Relaxed point defects in K3BiTe3 (P213)

Each is one defect in a periodic cell, named by the atoms that it adds and removes. Nearby atoms may have rearranged, and its site needn't be the most stable one. Unless it was free, the lattice is the bulk crystal's, which may come from another functional.

Te in place of one K atom (Bi8K23Te25, charge +2, atomic moments summing to 0.6 μB), relaxed in r2SCAN+rVV10:
56
Lattice="10.2737 10.2737 0 10.2737 0 -10.2737 0 10.2737 -10.2737" pbc="T T T"
K 10.996 11.027 -19.839
K 17.256 18.693 -18.63
Te 16.582 15.379 -17.794
K 13.528 13.489 -17.294
Te 10.274 12.418 -16.587
K 19.82 16.024 -16.261
Bi 10.669 9.691 -15.811
Te 13.011 16.58 -15.395
Te 7.934 8.848 -15.098
Bi 15.771 15.727 -15.031
K 14.714 9.471 -14.71
K 14.606 19.797 -14.739
Te 15.338 12.967 -14.189
K 11.981 13.59 -13.604
K 8.396 12.136 -13.506
K 18.668 12.09 -13.525
Te 11.319 10.096 -12.964
Te 8.866 5.244 -12.763
Te 9.053 15.456 -12.61
K 12.182 6.885 -12.192
Te 8.729 8.58 -12.169
K 12.181 17.281 -12.101
Te 5.778 7.953 -11.713
Te 15.423 7.99 -11.505
K 16.038 14.604 -11.036
K 5.857 14.754 -11.027
Bi 4.988 10.72 -10.873
Bi 15.048 10.728 -10.647
Te 12.602 14.243 -10.256
Te 12.33 4.004 -10.196
Te 17.791 11.588 -10.196
Te 7.619 11.663 -10.189
Bi 9.587 4.843 -9.982
Bi 9.827 15.036 -9.855
Te 10.05 7.753 -9.527
K 11.089 11.16 -9.425
Te 10.292 17.796 -8.983
K 3.39 6.866 -8.487
K 13.536 6.953 -8.527
K 6.963 8.487 -8.364
Te 3.937 10.253 -8.223
Te 14.212 10.274 -7.897
Te 6.412 5.143 -7.505
K 13.564 13.565 -6.959
K 6.87 1.793 -6.842
K 6.893 12.017 -6.84
Te 10.266 12.607 -6.285
K 9.532 5.811 -5.861
Bi 10.716 9.858 -5.488
Te 2.823 6.36 -5.162
Te 7.987 8.959 -5.085
Bi 5.594 5.564 -4.737
Te 5.119 2.817 -3.873
K 1.746 3.383 -3.347
Te 11.571 10.287 -2.745
K 8.541 8.545 -1.7

K in place of one Te atom (Bi8K25Te23, charge +1), relaxed in r2SCAN+rVV10:
56
Lattice="10.2737 10.2737 0 10.2737 0 -10.2737 0 10.2737 -10.2737" pbc="T T T"
K 11.079 11.077 -19.823
K 17.371 18.731 -18.877
Te 16.87 15.286 -17.739
K 13.582 13.493 -17.269
Te 10.241 12.565 -16.675
K 19.814 16.249 -16.038
Bi 10.572 9.818 -15.833
Te 12.995 16.586 -15.559
Te 7.782 9.042 -15.538
Bi 15.815 15.768 -15.067
K 14.575 9.522 -14.721
K 14.635 19.746 -14.708
Te 15.411 13.027 -14.213
K 8.343 12.138 -13.579
K 12.039 13.634 -13.629
K 18.785 12.327 -13.503
Te 11.397 10.283 -13.055
Te 8.984 5.33 -12.536
Te 8.96 15.38 -12.409
K 8.325 8.624 -12.255
K 12.137 7.034 -12.222
K 12.043 17.298 -12.214
Te 5.047 7.927 -11.58
Te 15.485 7.901 -11.649
K 5.792 14.539 -11.006
K 16.11 14.735 -11.047
Bi 14.88 10.623 -10.794
Bi 4.691 10.67 -10.713
Te 7.476 11.415 -10.276
Te 17.629 11.586 -10.328
Te 12.669 14.324 -10.299
Te 12.546 4.388 -10.044
Bi 9.596 4.044 -9.943
Bi 9.929 15.124 -9.691
K 10.924 11.431 -9.622
Te 10.36 17.897 -9.048
K 6.86 8.33 -8.581
K 3.392 6.9 -8.519
K 14.305 6.862 -8.513
K 10.865 7.055 -8.13
Te 13.838 10.152 -8.065
Te 3.917 10.243 -7.943
Te 6.394 5.149 -7.41
K 6.783 1.741 -6.956
K 13.569 13.564 -7.021
K 6.992 11.9 -6.883
Te 10.274 12.843 -6.305
Te 8.566 8.82 -5.64
Bi 11.119 10.207 -5.538
K 9.265 5.419 -5.448
Te 2.717 6.376 -5.188
Bi 5.427 5.532 -4.676
Te 5.027 2.754 -3.915
K 1.731 3.528 -3.157
Te 11.555 10.408 -2.679
K 8.538 8.596 -2.01

K in place of one Te atom (Bi8K25Te23, charge +3), relaxed in r2SCAN+rVV10:
56
Lattice="10.2737 10.2737 0 10.2737 0 -10.2737 0 10.2737 -10.2737" pbc="T T T"
K 11.054 11.059 -19.762
K 17.384 18.712 -18.788
Te 16.886 15.314 -17.767
K 13.537 13.521 -17.286
Te 10.218 12.526 -16.655
K 19.905 16.273 -16.126
Bi 10.64 9.81 -15.796
Te 13.044 16.632 -15.557
Te 7.879 8.987 -15.448
Bi 15.838 15.765 -15.084
K 14.652 9.537 -14.784
K 14.705 19.718 -14.679
Te 15.36 13.009 -14.293
K 18.686 12.205 -13.603
K 12.027 13.641 -13.622
K 8.406 12.121 -13.544
Te 11.483 10.27 -12.999
Te 8.937 15.417 -12.458
Te 8.725 5.211 -12.368
K 12.155 7.008 -12.275
K 8.411 8.614 -12.168
K 12.081 17.319 -12.215
Te 5.136 7.881 -11.577
Te 15.506 7.961 -11.632
K 15.812 14.638 -11.185
K 5.897 14.507 -10.998
Bi 4.699 10.614 -10.771
Bi 14.824 10.64 -10.838
Te 7.468 11.399 -10.285
Te 17.684 11.506 -10.332
Te 12.569 14.332 -10.266
Bi 8.995 4.018 -9.764
Te 11.908 4.529 -9.796
Bi 9.837 15.17 -9.712
K 10.845 11.489 -9.582
Te 10.367 17.92 -9.05
K 14.258 6.776 -8.574
K 3.402 6.929 -8.586
K 6.808 8.437 -8.492
Te 13.836 10.136 -8.132
Te 3.881 10.292 -8.002
K 10.961 7.564 -7.943
Te 6.605 5.106 -7.681
K 13.594 13.55 -7.045
K 6.811 1.655 -6.91
K 6.985 11.946 -6.92
Te 10.289 12.893 -6.237
Te 8.588 8.873 -5.557
K 9.484 5.468 -5.47
Bi 11.136 10.272 -5.44
Te 3.015 6.34 -5.207
Bi 5.708 5.455 -4.775
Te 5.106 2.772 -3.957
K 1.769 3.557 -3.134
Te 11.611 10.473 -2.602
K 8.613 8.58 -1.976

K in place of one Te atom (Bi8K25Te23, charge -1), relaxed in r2SCAN+rVV10:
56
Lattice="10.2737 10.2737 0 10.2737 0 -10.2737 0 10.2737 -10.2737" pbc="T T T"
K 10.831 11.294 -19.721
K 17.243 18.671 -18.782
Te 16.735 15.351 -17.765
K 13.569 13.463 -17.309
Te 10.254 12.566 -16.55
K 19.787 16.29 -16.033
Bi 10.608 9.8 -15.804
Te 12.917 16.553 -15.601
Te 7.8 9.054 -15.445
Bi 15.728 15.792 -15.089
K 14.754 9.482 -14.761
K 14.447 19.785 -14.822
Te 15.395 13.046 -14.202
K 12.034 13.579 -13.621
K 8.382 12.082 -13.503
K 18.716 12.326 -13.487
Te 11.491 10.169 -13.03
Te 9.143 5.26 -12.51
Te 9.05 15.358 -12.529
K 12.234 6.881 -12.186
K 12.074 17.267 -12.219
K 8.421 8.532 -12.143
Te 5.084 7.839 -11.658
Te 15.566 7.741 -11.647
K 16.254 14.681 -11.065
K 5.979 14.429 -11.031
Bi 14.928 10.478 -10.889
Bi 4.455 10.574 -10.836
Te 12.799 3.926 -10.308
Te 7.504 11.329 -10.257
Te 17.591 11.457 -10.328
Te 12.73 14.307 -10.34
Bi 10.067 4.846 -9.726
Bi 9.959 15.048 -9.718
K 10.923 11.456 -9.633
Te 10.299 17.84 -9.017
K 13.934 6.683 -8.683
K 3.369 6.88 -8.589
K 6.75 8.357 -8.561
Te 13.867 10.087 -8.17
Te 3.773 10.218 -8.008
K 10.838 8.135 -7.705
Te 6.399 5.06 -7.589
K 13.575 13.493 -7.079
K 6.863 1.719 -6.965
K 6.965 11.937 -6.919
Te 10.222 13.024 -6.505
K 9.325 5.545 -5.628
Te 8.005 8.785 -5.405
Te 2.841 6.35 -5.225
Bi 10.584 10.415 -5.079
Bi 5.589 5.543 -4.81
Te 5.117 2.765 -4.01
K 1.75 3.414 -3.384
Te 11.86 10.404 -2.281
K 8.644 8.578 -1.923

K in place of one Te atom (Bi8K25Te23, charge +2, atomic moments summing to 0.6 μB), loosely relaxed in r2SCAN+rVV10:
56
Lattice="10.2737 10.2737 0 10.2737 0 -10.2737 0 10.2737 -10.2737" pbc="T T T"
K 11.074 11.015 -19.808
K 17.409 18.725 -18.869
Te 16.885 15.294 -17.751
K 13.574 13.489 -17.269
Te 10.231 12.562 -16.704
K 19.836 16.252 -16.051
Bi 10.59 9.818 -15.86
Te 13.006 16.592 -15.559
Te 7.816 9.023 -15.527
Bi 15.811 15.774 -15.082
K 14.555 9.536 -14.753
K 14.667 19.743 -14.71
Te 15.39 13.028 -14.238
K 8.363 12.136 -13.58
K 18.735 12.266 -13.569
K 12.033 13.645 -13.631
Te 11.404 10.291 -13.076
Te 8.921 5.263 -12.426
Te 8.957 15.383 -12.379
K 8.353 8.618 -12.251
K 12.139 7.05 -12.244
K 12.055 17.302 -12.198
Te 15.489 7.933 -11.653
Te 5.084 7.888 -11.6
K 16.006 14.688 -11.075
K 5.829 14.52 -10.991
Bi 4.688 10.625 -10.76
Bi 14.868 10.642 -10.817
Te 7.459 11.391 -10.296
Te 17.634 11.563 -10.323
Te 12.637 14.305 -10.285
Te 12.348 4.436 -9.967
Bi 9.45 4.022 -9.864
Bi 9.913 15.126 -9.657
K 10.875 11.438 -9.629
Te 10.39 17.897 -9.026
K 6.825 8.368 -8.557
K 14.317 6.837 -8.537
K 3.415 6.884 -8.54
Te 13.832 10.142 -8.105
K 10.912 7.269 -8.006
Te 3.898 10.245 -7.984
Te 6.436 5.137 -7.46
K 13.575 13.56 -7.023
K 6.791 1.714 -6.933
K 6.979 11.904 -6.91
Te 10.26 12.869 -6.299
Te 8.631 8.829 -5.66
Bi 11.153 10.253 -5.515
K 9.29 5.411 -5.404
Te 2.784 6.37 -5.191
Bi 5.498 5.536 -4.701
Te 5.055 2.778 -3.928
K 1.754 3.544 -3.164
Te 11.572 10.438 -2.654
K 8.566 8.578 -2.03

K in place of one Te atom (Bi8K25Te23, charge +4, atomic moments summing to 0.6 μB), relaxed in r2SCAN+rVV10:
56
Lattice="10.2737 10.2737 0 10.2737 0 -10.2737 0 10.2737 -10.2737" pbc="T T T"
K 11.088 11.029 -19.824
K 17.384 18.681 -18.803
Te 16.856 15.31 -17.831
K 13.53 13.516 -17.353
Te 10.139 12.568 -16.732
K 19.909 16.276 -16.229
Bi 10.613 9.806 -15.883
Te 13.007 16.617 -15.639
Te 7.887 8.948 -15.451
Bi 15.805 15.824 -15.171
K 14.742 9.561 -14.831
K 14.668 19.659 -14.69
Te 15.409 13.083 -14.31
K 12.056 13.686 -13.655
K 8.413 12.108 -13.543
K 18.734 12.298 -13.529
Te 11.499 10.32 -13.125
Te 8.943 15.414 -12.499
K 12.271 7.116 -12.327
K 12.099 17.312 -12.253
K 8.449 8.57 -12.176
Te 9.06 5.173 -11.842
Te 5.161 7.822 -11.613
Te 15.546 8.015 -11.644
K 15.874 14.654 -11.2
K 5.968 14.454 -10.966
Bi 4.739 10.567 -10.814
Bi 14.763 10.659 -10.828
Te 7.496 11.337 -10.29
Te 17.636 11.481 -10.28
Te 12.594 14.329 -10.298
Te 11.683 4.668 -9.818
Bi 9.86 15.173 -9.756
K 10.823 11.533 -9.582
Bi 8.814 3.74 -9.202
Te 10.369 17.928 -9.097
K 14.229 6.785 -8.638
K 3.377 6.936 -8.628
K 6.806 8.394 -8.502
Te 13.795 10.139 -8.134
K 10.929 7.709 -8.031
Te 3.887 10.288 -8.045
Te 6.511 5.062 -7.624
K 13.561 13.546 -7.045
K 6.997 11.95 -6.928
K 6.662 1.54 -6.823
Te 10.271 12.928 -6.216
Te 8.54 8.923 -5.55
K 9.493 5.556 -5.485
Bi 11.102 10.299 -5.442
Te 3.085 6.339 -5.22
Bi 5.725 5.385 -4.66
Te 5.078 2.714 -3.883
K 1.798 3.558 -3.153
Te 11.638 10.474 -2.615
K 8.649 8.584 -1.999

K in place of one Bi atom (Bi7K25Te24, charge -2), relaxed in r2SCAN+rVV10:
56
Lattice="10.2737 10.2737 0 10.2737 0 -10.2737 0 10.2737 -10.2737" pbc="T T T"
K 11.038 11.051 -19.793
K 17.226 18.686 -18.766
Te 16.874 15.361 -18.086
K 13.72 13.709 -17.103
Te 10.307 12.589 -16.637
K 19.827 16.042 -16.249
Bi 10.625 9.82 -15.815
Te 7.86 9.008 -15.406
Te 12.736 16.892 -15.449
K 14.645 9.498 -14.758
K 14.575 19.834 -14.779
K 16.096 16.102 -14.723
Te 15.369 12.728 -13.93
K 18.694 12.052 -13.59
K 12.068 13.713 -13.611
K 8.418 12.142 -13.542
Te 11.432 10.266 -13.067
Te 9.026 5.137 -12.693
Te 8.923 15.42 -12.544
K 12.144 7.001 -12.121
K 12.053 17.234 -12.126
K 8.514 8.514 -12.029
Te 15.435 7.994 -11.664
Te 5.142 7.868 -11.537
K 5.808 14.67 -11.053
Bi 15.114 10.824 -10.956
K 16.05 14.591 -10.991
Bi 4.759 10.64 -10.73
Te 7.495 11.471 -10.258
Te 12.583 3.937 -10.234
Te 17.858 11.569 -10.249
Te 12.492 14.243 -10.219
Bi 9.805 4.736 -9.913
Bi 9.606 15.084 -9.713
K 11.063 11.076 -9.492
Te 10.272 7.483 -9.105
Te 10.285 17.846 -9.005
K 3.356 6.887 -8.533
K 13.711 6.92 -8.478
K 7.01 8.432 -8.395
Te 14.228 10.311 -8.082
Te 3.909 10.296 -7.972
Te 6.352 5.128 -7.504
K 13.536 13.527 -7.016
K 6.884 1.743 -6.918
K 6.929 12.066 -6.827
Te 10.321 12.486 -6.322
K 9.509 5.79 -5.897
Bi 10.821 9.602 -5.454
Te 2.782 6.334 -5.146
Te 7.998 8.879 -5.098
Bi 5.567 5.573 -4.728
Te 5.121 2.799 -3.924
K 1.74 3.362 -3.382
Te 11.545 10.293 -2.702
K 8.543 8.532 -1.725

K in place of one Bi atom (Bi7K25Te24, charge -1, atomic moments summing to 0.5 μB), loosely relaxed in r2SCAN+rVV10:
56
Lattice="10.2737 10.2737 0 10.2737 0 -10.2737 0 10.2737 -10.2737" pbc="T T T"
K 11.04 11.054 -19.785
K 17.236 18.679 -18.754
Te 16.874 15.333 -18.008
K 13.715 13.681 -17.125
Te 10.305 12.614 -16.634
K 19.868 16.082 -16.243
Bi 10.636 9.845 -15.818
Te 12.82 16.887 -15.51
Te 7.869 9.017 -15.411
K 14.597 19.873 -14.759
K 14.613 9.502 -14.713
K 16.239 16.189 -14.608
Te 15.337 12.82 -13.969
K 18.665 12.089 -13.59
K 12.038 13.703 -13.626
K 8.401 12.138 -13.54
Te 11.44 10.266 -13.071
Te 9.043 5.144 -12.702
Te 8.963 15.438 -12.607
K 12.081 17.221 -12.153
K 12.13 6.99 -12.136
K 8.51 8.515 -12.023
Te 15.431 7.949 -11.614
Te 5.141 7.864 -11.528
K 5.839 14.664 -11.063
K 16.066 14.583 -10.974
Bi 15.101 10.778 -10.913
Bi 4.757 10.643 -10.712
Te 17.844 11.546 -10.26
Te 12.604 3.942 -10.239
Te 7.487 11.486 -10.234
Te 12.489 14.22 -10.229
Bi 9.824 4.73 -9.915
Bi 9.656 15.088 -9.787
K 11.045 11.032 -9.519
Te 10.273 7.466 -9.081
Te 10.292 17.834 -9.039
K 3.358 6.891 -8.537
K 13.712 6.921 -8.542
K 7.002 8.414 -8.396
Te 14.211 10.305 -8.071
Te 3.9 10.286 -7.961
Te 6.346 5.115 -7.514
K 13.531 13.533 -7.01
K 6.898 1.744 -6.922
K 6.869 12.015 -6.786
Te 10.291 12.458 -6.354
K 9.486 5.798 -5.897
Bi 10.767 9.634 -5.444
Te 2.763 6.336 -5.157
Te 7.961 8.915 -5.084
Bi 5.539 5.555 -4.746
Te 5.107 2.792 -3.925
K 1.739 3.361 -3.37
Te 11.523 10.284 -2.712
K 8.527 8.531 -1.718

Bi in place of one K atom (Bi9K23Te24, charge +2), relaxed in r2SCAN+rVV10:
56
Lattice="10.2737 10.2737 0 10.2737 0 -10.2737 0 10.2737 -10.2737" pbc="T T T"
K 11.004 11.027 -19.827
K 17.279 18.696 -18.625
Te 16.596 15.377 -17.836
K 13.525 13.517 -17.299
Te 10.291 12.403 -16.595
K 19.805 16.068 -16.253
Bi 10.609 9.681 -15.738
Te 13.01 16.571 -15.427
Te 7.859 8.869 -15.088
Bi 15.776 15.752 -15.069
K 14.584 19.793 -14.761
K 14.665 9.514 -14.671
Te 15.38 12.993 -14.231
K 8.401 12.222 -13.616
K 12.011 13.579 -13.602
K 18.69 12.188 -13.539
Te 11.242 10.126 -12.908
Te 8.901 5.46 -12.699
Te 9.065 15.461 -12.587
K 12.226 6.939 -12.139
K 12.2 17.287 -12.123
Bi 8.554 8.538 -12.014
Te 5.482 7.841 -11.678
Te 15.468 7.977 -11.512
K 16.063 14.585 -11.032
K 5.902 14.699 -11.04
Bi 4.858 10.606 -10.902
Bi 15.076 10.717 -10.667
Te 7.678 11.246 -10.423
Te 12.638 14.252 -10.255
Te 12.374 3.98 -10.231
Te 17.816 11.592 -10.215
Bi 9.648 4.824 -9.921
Bi 9.877 15.059 -9.836
K 11.142 11.155 -9.419
Te 10.117 7.658 -9.313
Te 10.316 17.813 -8.987
K 3.409 6.886 -8.498
K 13.568 6.937 -8.535
K 6.936 8.41 -8.325
Te 3.953 10.292 -8.194
Te 14.234 10.274 -7.92
Te 6.403 5.111 -7.477
K 6.939 12.002 -6.979
K 13.578 13.576 -6.961
K 6.88 1.764 -6.854
Te 10.273 12.641 -6.313
K 9.522 5.87 -5.88
Bi 10.697 9.885 -5.497
Te 2.81 6.39 -5.151
Te 7.962 9.027 -5.069
Bi 5.575 5.577 -4.719
Te 5.108 2.826 -3.866
K 1.758 3.423 -3.374
Te 11.571 10.321 -2.754
K 8.567 8.563 -1.706

Bi in place of one K atom (Bi9K23Te24, charge +1, atomic moments summing to 0.6 μB), loosely relaxed in r2SCAN+rVV10:
56
Lattice="10.2737 10.2737 0 10.2737 0 -10.2737 0 10.2737 -10.2737" pbc="T T T"
K 11.017 11.043 -19.81
K 17.281 18.698 -18.638
Te 16.637 15.378 -17.825
K 13.54 13.535 -17.296
Te 10.303 12.444 -16.621
K 19.81 16.093 -16.228
Bi 10.592 9.698 -15.743
Te 13.02 16.593 -15.408
Te 7.827 8.895 -15.14
Bi 15.809 15.756 -15.051
K 14.569 19.784 -14.754
K 14.657 9.506 -14.682
Te 15.374 12.989 -14.234
K 8.394 12.209 -13.638
K 11.996 13.574 -13.6
K 18.687 12.199 -13.543
Te 11.22 10.116 -12.869
Te 8.813 5.446 -12.701
Te 9.022 15.458 -12.608
K 12.196 6.927 -12.14
K 12.189 17.278 -12.114
Bi 8.542 8.518 -12.043
Te 5.444 7.848 -11.693
Te 15.448 7.987 -11.522
K 16.08 14.595 -11.027
K 5.89 14.689 -11.042
Bi 4.846 10.627 -10.902
Bi 15.058 10.726 -10.659
Te 7.674 11.228 -10.439
Te 12.664 14.241 -10.262
Te 12.463 3.975 -10.237
Te 17.808 11.578 -10.225
Bi 9.714 4.821 -9.878
Bi 9.89 15.091 -9.854
K 11.135 11.161 -9.422
Te 10.131 7.655 -9.302
Te 10.33 17.838 -8.966
K 3.426 6.889 -8.497
K 13.577 6.933 -8.526
K 6.935 8.39 -8.349
Te 3.965 10.304 -8.173
Te 14.233 10.274 -7.906
Te 6.451 5.087 -7.484
K 6.959 12.003 -6.993
K 13.59 13.587 -6.961
K 6.899 1.751 -6.848
Te 10.29 12.642 -6.317
K 9.539 5.86 -5.891
Bi 10.705 9.884 -5.481
Te 2.776 6.424 -5.159
Te 7.972 9.025 -5.08
Bi 5.545 5.514 -4.73
Te 5.074 2.76 -3.84
K 1.742 3.44 -3.367
Te 11.556 10.325 -2.727
K 8.559 8.552 -1.706
